Relaxed structures: Fm-3m Cs2TeCl6(100) on I-4 Cu2ZnSnS4(100)

2 cells of Cs2TeCl6(100) on 2 of Cu2ZnSnS4(100), with [010] along [001]; the film is strained by +3.9% and +3.7% in the plane and −3.3% along its normal. The learned potential PET-MAD placed the film on the substrate, for up to three pairs of terminations. DFT then relaxed up to 6 Å on each side of the interface, with the rest of the substrate held and the rest of the film rigid, and the same atoms of each slab alone.

The interface (48 Cl, 16 Cs, 36 Cu, 72 S, 18 Sn, 8 Te and 18 Zn atoms), relaxed in r2SCAN+rVV10:
216
Lattice="0 10.7689 0 -10.7916 0 0 0 0 60.48" pbc="T T F"
S -9.363 9.623 6.627
S -3.967 9.623 6.627
S -6.854 6.584 6.692
S -1.458 6.584 6.692
Sn -8.13 8.156 7.94
Sn -2.735 8.156 7.94
Cu -10.537 10.191 8.333
Cu -5.141 10.191 8.333
Zn -5.644 5.97 8.391
Zn -0.248 5.97 8.391
Cu -8.105 2.675 9.159
Cu -2.709 2.675 9.159
S -9.551 1.166 9.485
S -4.156 1.166 9.485
S -6.653 4.163 9.537
S -1.258 4.163 9.537
S -9.369 6.748 9.635
S -3.973 6.748 9.635
S -6.733 9.38 9.615
S -1.338 9.38 9.615
Cu -8.063 5.372 10.912
Cu -2.667 5.372 10.912
Cu -10.773 8.05 10.896
Cu -5.377 8.05 10.896
Zn -8.083 10.719 10.909
Zn -2.687 10.719 10.909
Sn -10.763 2.676 11
Sn -5.367 2.676 11
S -6.69 6.687 12.211
S -1.294 6.687 12.211
S -9.53 9.462 12.25
S -4.134 9.462 12.25
S -9.329 4.11 12.346
S -3.933 4.11 12.346
S -6.816 1.28 12.374
S -1.42 1.28 12.374
Cu -5.396 0 13.638
Cu 0 0 13.638
Cu -8.094 2.692 13.638
Cu -2.698 2.692 13.638
Zn -5.396 5.385 13.638
Zn 0 5.385 13.638
Sn -8.094 8.077 13.638
Sn -2.698 8.077 13.638
S -9.399 1.3 14.908
S -4.003 1.3 14.908
S -6.823 4.085 14.943
S -1.428 4.085 14.943
S -6.666 9.469 15.031
S -1.27 9.469 15.031
S -9.486 6.684 15.065
S -4.091 6.684 15.065
Zn -8.094 0 16.336
Zn -2.698 0 16.336
Sn -5.396 2.692 16.336
Sn 0 2.692 16.336
Cu -8.094 5.385 16.336
Cu -2.698 5.385 16.336
Cu -5.396 8.077 16.336
Cu 0 8.077 16.336
S -6.701 6.684 17.606
S -1.305 6.684 17.606
S -9.521 9.469 17.641
S -4.125 9.469 17.641
S -9.364 4.085 17.729
S -3.968 4.085 17.729
S -6.789 1.3 17.763
S -1.393 1.3 17.763
Cu -5.396 0 19.034
Cu 0 0 19.034
Cu -8.094 2.692 19.034
Cu -2.698 2.692 19.034
Zn -5.396 5.385 19.034
Zn 0 5.385 19.034
Sn -8.094 8.077 19.034
Sn -2.698 8.077 19.034
S -9.399 1.3 20.304
S -4.003 1.3 20.304
S -6.823 4.085 20.339
S -1.428 4.085 20.339
S -6.666 9.469 20.427
S -1.27 9.469 20.427
S -9.486 6.684 20.461
S -4.091 6.684 20.461
Zn -8.094 0 21.732
Zn -2.698 0 21.732
Sn -5.396 2.692 21.732
Sn 0 2.692 21.732
Cu -8.094 5.385 21.732
Cu -2.698 5.385 21.732
Cu -5.396 8.077 21.732
Cu 0 8.077 21.732
S -6.701 6.684 23.002
S -1.305 6.684 23.002
S -9.521 9.469 23.037
S -4.125 9.469 23.037
S -9.364 4.085 23.124
S -3.968 4.085 23.124
S -6.789 1.3 23.159
S -1.393 1.3 23.159
Cu -5.396 0 24.43
Cu 0 0 24.43
Cu -8.094 2.692 24.43
Cu -2.698 2.692 24.43
Zn -5.396 5.385 24.43
Zn 0 5.385 24.43
Sn -8.094 8.077 24.43
Sn -2.698 8.077 24.43
S -9.358 1.27 25.708
S -3.971 1.283 25.701
S -6.863 4.12 25.729
S -1.468 4.11 25.716
S -6.653 9.455 25.828
S -1.258 9.469 25.82
S -9.489 6.683 25.86
S -4.125 6.695 25.857
Sn -0.054 2.651 27.048
Sn -5.431 2.677 27.061
Cu -2.781 5.334 27.131
Cu -8.126 5.371 27.181
Cu -5.449 8.036 27.204
Cu -10.787 8.075 27.163
Zn -8.083 10.715 27.187
Zn -2.702 10.725 27.17
S -1.43 6.737 28.335
S -4.042 9.354 28.442
S -9.543 4.128 28.52
S -4.157 4.159 28.549
S -6.834 6.744 28.5
S -9.433 9.369 28.473
S -6.608 1.174 28.604
S -1.251 1.182 28.613
Cu -8.067 2.672 28.935
Cu -2.687 2.697 28.982
Zn -10.552 5.963 29.567
Zn -5.149 5.968 29.728
Cu -5.624 10.151 29.709
Cu -0.237 10.219 29.707
Sn -2.586 8.129 30.066
Sn -8.065 8.164 30.199
S -9.495 6.649 31.343
S -3.857 6.596 31.365
S -1.444 9.654 31.406
S -6.888 9.772 31.412
Cl -1.203 1.673 33.395
Cl -6.717 6.578 33.495
Cs -4.129 9.41 33.889
Cs -9.378 4.093 33.956
Cl -3.889 1.439 35.993
Te -1.329 1.462 35.989
Cl -1.357 9.667 35.974
Cl -9.564 1.446 36.14
Cl -9.305 6.742 36.148
Te -6.745 6.75 36.102
Cl -6.754 9.318 36.093
Cl -1.293 4.01 36.156
Cl -6.766 4.199 36.231
Cl -4.186 6.787 36.157
Cl -6.734 1.395 38.538
Cl -1.386 1.387 38.513
Cs -4.025 4.08 38.539
Cl -1.351 6.814 38.538
Cs -9.468 9.493 38.502
Cl -6.747 6.813 38.608
Cs -4.034 9.512 38.579
Cs -9.458 4.098 38.651
Te -6.746 1.412 41.077
Cl -4.177 1.377 41.077
Cl -9.311 1.452 41.075
Cl -6.707 3.978 41.076
Cl -1.392 4.231 41.078
Cl -9.573 6.761 41.077
Cl -3.915 6.836 41.075
Te -1.35 6.797 41.077
Cl -1.311 9.363 41.076
Cl -6.788 9.615 41.078
Cl -6.745 1.414 43.615
Cl -1.349 1.412 43.56
Cs -9.446 4.106 43.586
Cs -4.05 4.11 43.586
Cl -6.745 6.797 43.56
Cl -1.349 6.799 43.615
Cs -9.446 9.495 43.586
Cs -4.051 9.491 43.586
Cl -9.573 1.377 46.098
Te -1.35 1.412 46.098
Cl -3.915 1.452 46.096
Cl -1.311 3.978 46.097
Cl -6.788 4.231 46.099
Cl -9.311 6.836 46.096
Te -6.746 6.797 46.098
Cl -4.177 6.761 46.098
Cl -6.707 9.363 46.097
Cl -1.392 9.615 46.099
Cs -4.049 4.106 48.571
Cs -9.444 9.49 48.571
Cl -6.743 1.413 48.653
Cl -1.355 1.41 48.652
Cs -9.444 4.112 48.682
Cl -6.751 6.795 48.652
Cl -1.347 6.798 48.653
Cs -4.048 9.496 48.682
Cl -9.312 1.387 51.131
Cl -4.183 1.434 51.138
Cl -6.706 3.975 51.131
Cl -1.393 4.233 51.132
Cl -9.578 6.819 51.138
Cl -3.917 6.772 51.131
Cl -1.31 9.36 51.131
Cl -6.789 9.617 51.132
Te -6.748 1.413 51.19
Te -1.353 6.798 51.19
Cs -4.048 4.107 53.343
Cs -9.444 9.492 53.343
Cl -6.754 1.418 53.775
Cl -1.358 6.802 53.775

The strained slab of Fm-3m Cs2TeCl6(100) alone (48 Cl, 16 Cs and 8 Te atoms), relaxed in r2SCAN+rVV10:
72
Lattice="0 10.7689 0 -10.7916 0 0 0 0 33.6" pbc="T T F"
Cl -1.351 1.433 6.634
Cl -6.755 6.81 6.634
Cs -9.452 4.116 7.074
Cs -4.056 9.499 7.072
Te -1.353 1.423 9.217
Te -6.751 6.807 9.218
Cl -9.583 1.445 9.273
Cl -3.917 1.401 9.27
Cl -1.324 3.986 9.28
Cl -6.781 4.244 9.272
Cl -9.313 6.785 9.276
Cl -4.188 6.827 9.268
Cl -6.721 9.369 9.275
Cl -1.383 9.63 9.266
Cl -6.751 1.422 11.742
Cl -1.355 1.418 11.748
Cs -4.052 4.114 11.707
Cl -6.746 6.806 11.748
Cl -1.356 6.808 11.743
Cs -9.449 9.502 11.709
Cs -9.448 4.116 11.817
Cs -4.053 9.498 11.814
Te -6.75 1.423 14.289
Cl -4.181 1.387 14.288
Cl -9.315 1.462 14.287
Cl -6.712 3.989 14.288
Cl -1.397 4.241 14.289
Cl -9.577 6.771 14.288
Cl -3.919 6.846 14.287
Te -1.354 6.807 14.289
Cl -1.316 9.373 14.288
Cl -6.792 9.626 14.289
Cl -6.75 1.425 16.827
Cl -1.353 1.423 16.772
Cs -9.451 4.117 16.798
Cs -4.054 4.12 16.797
Cl -6.749 6.807 16.772
Cl -1.354 6.809 16.827
Cs -9.45 9.505 16.797
Cs -4.055 9.501 16.798
Cl -9.577 1.387 19.31
Te -1.354 1.423 19.31
Cl -3.919 1.462 19.308
Cl -1.316 3.989 19.309
Cl -6.792 4.241 19.311
Cl -9.315 6.846 19.308
Te -6.75 6.807 19.31
Cl -4.181 6.771 19.31
Cl -6.712 9.373 19.309
Cl -1.397 9.626 19.311
Cs -4.053 4.116 21.783
Cs -9.449 9.501 21.783
Cl -6.747 1.423 21.865
Cl -1.359 1.421 21.863
Cs -9.448 4.122 21.894
Cl -6.755 6.805 21.863
Cl -1.352 6.808 21.865
Cs -4.053 9.507 21.894
Cl -9.317 1.398 24.343
Cl -4.187 1.445 24.35
Cl -6.71 3.985 24.342
Cl -1.398 4.243 24.343
Cl -9.583 6.829 24.35
Cl -3.921 6.782 24.343
Cl -1.314 9.37 24.342
Cl -6.793 9.628 24.343
Te -6.753 1.424 24.401
Te -1.357 6.808 24.401
Cs -4.053 4.117 26.555
Cs -9.448 9.502 26.555
Cl -6.758 1.428 26.987
Cl -1.363 6.813 26.987

The interface (48 Cl, 16 Cs, 36 Cu, 72 S, 18 Sn, 8 Te and 18 Zn atoms), relaxed in r2SCAN+rVV10:
216
Lattice="0 10.7689 0 -10.7916 0 0 0 0 60.48" pbc="T T F"
S -8.949 4.797 7.371
S -3.553 4.797 7.371
S -7.422 6.274 7.474
S -2.027 6.274 7.474
Sn -8.668 8.341 8.585
Sn -3.272 8.341 8.585
Zn -5.405 5.524 8.76
Zn -0.009 5.524 8.76
Cu -8.528 3.329 8.96
Cu -3.132 3.329 8.96
Cu -10.445 10.395 9.35
Cu -5.049 10.395 9.35
S -9.293 1.409 9.893
S -3.897 1.409 9.893
S -6.723 4.079 10.046
S -1.327 4.079 10.046
S -6.783 9.297 10.058
S -1.387 9.297 10.058
S -9.54 6.74 10.269
S -4.144 6.74 10.269
Sn -10.755 2.68 11.448
Sn -5.36 2.68 11.448
Cu -8.086 5.37 11.364
Cu -2.69 5.37 11.364
Zn -8.018 10.751 11.356
Zn -2.622 10.751 11.356
Cu -5.447 8.118 11.511
Cu -0.051 8.118 11.511
S -6.726 6.667 12.715
S -1.33 6.667 12.715
S -9.498 9.521 12.726
S -4.102 9.521 12.726
S -6.78 1.289 12.841
S -1.385 1.289 12.841
S -9.333 4.083 12.824
S -3.938 4.083 12.824
Cu -5.396 0 14.121
Cu 0 0 14.121
Cu -8.094 2.692 14.121
Cu -2.698 2.692 14.121
Zn -5.396 5.385 14.121
Zn 0 5.385 14.121
Sn -8.094 8.077 14.121
Sn -2.698 8.077 14.121
S -9.399 1.3 15.391
S -4.003 1.3 15.391
S -6.823 4.085 15.426
S -1.428 4.085 15.426
S -9.486 6.684 15.548
S -4.091 6.684 15.548
S -6.666 9.469 15.514
S -1.27 9.469 15.514
Zn -8.094 0 16.819
Zn -2.698 0 16.819
Sn -5.396 2.692 16.819
Sn 0 2.692 16.819
Cu -8.094 5.385 16.819
Cu -2.698 5.385 16.819
Cu -5.396 8.077 16.819
Cu 0 8.077 16.819
S -6.701 6.684 18.089
S -1.305 6.684 18.089
S -9.521 9.469 18.124
S -4.125 9.469 18.124
S -6.789 1.3 18.246
S -1.393 1.3 18.246
S -9.364 4.085 18.211
S -3.968 4.085 18.211
Cu -5.396 0 19.517
Cu 0 0 19.517
Cu -8.094 2.692 19.517
Cu -2.698 2.692 19.517
Zn -5.396 5.385 19.517
Zn 0 5.385 19.517
Sn -8.094 8.077 19.517
Sn -2.698 8.077 19.517
S -9.399 1.3 20.787
S -4.003 1.3 20.787
S -6.823 4.085 20.822
S -1.428 4.085 20.822
S -9.486 6.684 20.944
S -4.091 6.684 20.944
S -6.666 9.469 20.909
S -1.27 9.469 20.909
Zn -8.094 0 22.214
Zn -2.698 0 22.214
Sn -5.396 2.692 22.214
Sn 0 2.692 22.214
Cu -8.094 5.385 22.214
Cu -2.698 5.385 22.214
Cu -5.396 8.077 22.214
Cu 0 8.077 22.214
S -6.701 6.684 23.485
S -1.305 6.684 23.485
S -9.521 9.469 23.52
S -4.125 9.469 23.52
S -6.789 1.3 23.642
S -1.393 1.3 23.642
S -9.364 4.085 23.607
S -3.968 4.085 23.607
Cu -5.396 0 24.912
Cu 0 0 24.912
Cu -8.094 2.692 24.912
Cu -2.698 2.692 24.912
Zn -5.396 5.385 24.912
Zn 0 5.385 24.912
Sn -8.094 8.077 24.912
Sn -2.698 8.077 24.912
S -9.417 1.304 26.168
S -4.04 1.351 26.18
S -6.777 4.04 26.194
S -1.442 4.061 26.252
S -4.026 6.633 26.334
S -9.531 6.723 26.309
S -6.713 9.537 26.287
S -1.262 9.459 26.3
Cu -8.057 5.442 27.46
Cu -5.389 8.089 27.459
Zn -2.717 0.041 27.553
Sn -0.043 2.612 27.657
Sn -5.358 2.735 27.715
Cu -2.665 5.369 27.743
Cu -0.053 8.031 27.681
Zn -8.226 10.762 27.669
S -6.665 6.711 28.659
S -4.118 9.451 28.724
S -9.361 4.152 28.753
S -9.498 9.352 28.935
S -1.298 6.677 29.005
S -1.412 1.157 29.14
S -6.93 1.435 29.147
S -3.948 4.109 29.178
Cu -5.866 10.357 29.666
Cu -7.712 3.371 30.026
Cu -2.208 3.123 30.156
Cu -0.43 10.144 30.246
Zn -10.656 5.346 30.325
Zn -5.4 5.673 30.346
Sn -7.566 8.374 30.335
Sn -2.542 8.426 30.4
S -8.775 6.369 31.511
S -0.674 3.647 31.556
S -7.291 4.834 31.608
S -4.306 7.241 31.581
Cl -10.338 9.525 32.306
Cl -4.72 3.215 32.754
Cs -7.879 1.237 32.961
Cs -1.972 5.921 33.566
Cl -7.717 9.157 35.248
Te -4.902 3.384 35.347
Te -10.225 9.037 35.282
Cl -5.044 0.861 35.408
Cl -7.468 3.513 35.416
Cl -4.823 5.965 35.423
Cl -10.319 0.766 35.474
Cl -10.059 6.49 35.467
Cl -1.969 8.883 35.477
Cl -2.357 3.284 35.558
Cl -10.152 9.003 37.697
Cl -10.281 3.523 37.834
Cs -7.475 6.182 37.788
Cl -4.891 8.867 37.83
Cs -2.262 0.766 37.875
Cs -7.561 0.877 37.904
Cl -4.943 3.416 37.885
Cs -2.211 6.132 37.901
Cl -4.85 0.678 40.37
Cl -10.327 0.931 40.371
Te -10.285 3.497 40.371
Cl -7.716 3.461 40.371
Cl -2.058 3.536 40.369
Cl -10.246 6.063 40.37
Cl -4.931 6.315 40.371
Cl -2.32 8.846 40.371
Cl -7.454 8.921 40.369
Te -4.889 8.881 40.371
Cs -7.59 0.806 42.88
Cs -2.193 0.81 42.88
Cl -10.284 3.499 42.909
Cl -4.888 3.497 42.854
Cs -7.589 6.194 42.88
Cs -2.194 6.191 42.88
Cl -10.284 8.881 42.854
Cl -4.888 8.883 42.909
Cl -10.246 0.678 45.391
Cl -4.931 0.931 45.393
Cl -7.454 3.536 45.39
Te -4.889 3.497 45.392
Cl -2.32 3.461 45.392
Cl -4.85 6.063 45.391
Cl -10.327 6.315 45.393
Cl -7.716 8.846 45.392
Te -10.285 8.881 45.392
Cl -2.058 8.921 45.39
Cs -2.192 0.806 47.865
Cl -10.282 3.498 47.947
Cl -4.894 3.495 47.946
Cs -7.588 6.19 47.865
Cl -10.29 8.879 47.946
Cl -4.886 8.882 47.947
Cs -7.587 0.812 47.976
Cs -2.191 6.196 47.976
Cl -4.849 0.675 50.425
Cl -10.328 0.933 50.425
Cl -7.721 3.519 50.432
Cl -2.06 3.472 50.425
Cl -10.245 6.059 50.425
Cl -4.932 6.317 50.425
Cl -7.456 8.856 50.425
Cl -2.326 8.903 50.432
Te -10.287 3.498 50.483
Te -4.891 8.882 50.483
Cs -2.191 0.807 52.637
Cs -7.587 6.192 52.637
Cl -10.293 3.502 53.069
Cl -4.897 8.887 53.069
